Relaxed surfaces of GdVO4 (I41/amd)

Miller indices refer to the conventional cell with roughly a = 7.2 Å, c = 6.3 Å. A slab's termination, or an adsorbate's site, needn't be the most stable one. Unless it was free, the lattice is the bulk crystal's, which may come from another functional.

A (100) slab with H added as an adsorbate (4 Gd, 1 H, 16 O and 4 V atoms, net moment 1 μB), relaxed in r2SCAN+U with the first 10 atoms held:
25
Lattice="6.3441 0 0 0 7.2143 0 0 0 21.618" pbc="T T F"
O 0.361 1.804 6.497
O 5.98 5.412 6.498
O 4.426 0.493 7.639
O 4.425 3.116 7.638
O 1.916 4.1 7.638
O 1.916 6.723 7.64
V 5.561 1.804 7.693
V 0.78 5.412 7.693
Gd 2.356 1.805 7.838
Gd 3.985 5.411 7.838
O 0.286 1.794 9.077
O 6.091 5.441 9.09
O 3.514 5.361 10.041
O 2.824 1.723 10.055
Gd 0.736 1.847 11.255
Gd 5.48 5.369 11.284
V 3.895 1.724 11.432
O 4.967 3.065 11.44
O 5.1 0.472 11.478
O 1.102 4.056 11.454
V 2.457 5.212 11.513
O 1.264 6.713 11.928
O 2.747 1.733 12.644
O 3.674 5.323 12.676
H 1.563 6.96 12.816

A (100) slab with H added as an adsorbate (4 Gd, 1 H, 16 O and 4 V atoms, net moment 1 μB), relaxed in r2SCAN+U with the first 10 atoms held:
25
Lattice="6.3441 0 0 0 7.2143 0 0 0 21.618" pbc="T T F"
O 0.361 1.804 6.497
O 5.98 5.412 6.498
O 4.426 0.493 7.639
O 4.425 3.116 7.638
O 1.916 4.1 7.638
O 1.916 6.723 7.64
V 5.561 1.804 7.693
V 0.78 5.412 7.693
Gd 2.356 1.805 7.838
Gd 3.985 5.411 7.838
O 0.273 1.795 9.076
O 6.069 5.415 9.084
O 2.824 1.811 10.051
O 3.499 5.432 10.058
Gd 0.782 1.822 11.272
Gd 5.579 5.38 11.291
V 3.997 1.756 11.368
V 2.445 5.42 11.449
O 5.178 0.468 11.543
O 5.18 3.103 11.464
O 1.299 4.124 11.498
O 1.364 6.757 11.543
O 3.59 5.332 12.657
O 2.736 1.972 12.758
H 2.83 2.85 13.154

A (100) slab (4 Gd, 16 O and 4 V atoms), relaxed in r2SCAN+U with the first 10 atoms held:
24
Lattice="6.3441 0 0 0 7.2143 0 0 0 21.618" pbc="T T F"
O 0.361 1.804 6.497
O 5.98 5.412 6.498
O 4.426 0.493 7.639
O 4.425 3.116 7.638
O 1.916 4.1 7.638
O 1.916 6.723 7.64
V 5.561 1.804 7.693
V 0.78 5.412 7.693
Gd 2.356 1.805 7.838
Gd 3.985 5.411 7.838
O 0.286 1.802 9.078
O 6.055 5.413 9.079
O 2.884 1.805 10.044
O 3.459 5.416 10.041
Gd 0.815 1.806 11.284
Gd 5.527 5.413 11.281
V 3.953 1.807 11.429
V 2.388 5.413 11.425
O 5.087 0.495 11.489
O 5.088 3.118 11.477
O 1.253 4.102 11.475
O 1.253 6.724 11.482
O 2.807 1.811 12.625
O 3.533 5.41 12.622
